LiLaGeP2 (Pmmm)

LiLaGeP2 was built from LiLaPbP2 (Pmmm; itself a randomly generated crystal) by replacing Pb by Ge.

How was it computed?
The geometry is from PBE (VASP, 520 eV cutoff) under symmetry constraints. Values from the machine-learned potential SevenNet-0 follow a separate relaxation.

Computing times, on virtual CPUs of a shared server
Method | k-points | One run
PBE (VASP) | 9×9×6 | 3.9 min on 1 CPU
SevenNet-0 | n/a | under 1 s on 1 CPU
One run is the wall time to compute the 5-atom cell from scratch, at fixed geometry with those k-points, plus any analysis of its bands, orbitals and charges, which differs between methods.

The density of states is a broadened average over interpolated bands, and can be 20% or more from the value at the Fermi level itself. The formation energy's elemental references include orthorhombic P. The k-mesh alone can make changes of about 3% in the density of states, so its trend here is hardly resolved.

Where are the atoms?
Orthorhombic, Pmmm (No. 47), with a = 3.998 Å, b = 4.090 Å, c = 5.995 Å
Li 1f (1/2, 1/2, 0)
P 2s (1/2, 0, 0.308)
La 1g (0, 1/2, 1/2)
Ge 1a (0, 0, 0)

What is known of its stability?
At 0 K, SevenNet-0 finds it unstable, with imaginary vibration at the zone centre (down to 106i cm⁻¹).

What does the calculation predict?
Property | PBE | SevenNet-0
Formation energy (eV/atom) | −0.747 | −0.731
Volume per atom (Å³) | 19.60 | 19.87
Bulk modulus (GPa) | n/a | 58
Density of states at E_F (states/eV per atom) | 0.30 | n/a

It has no band gap in PBE.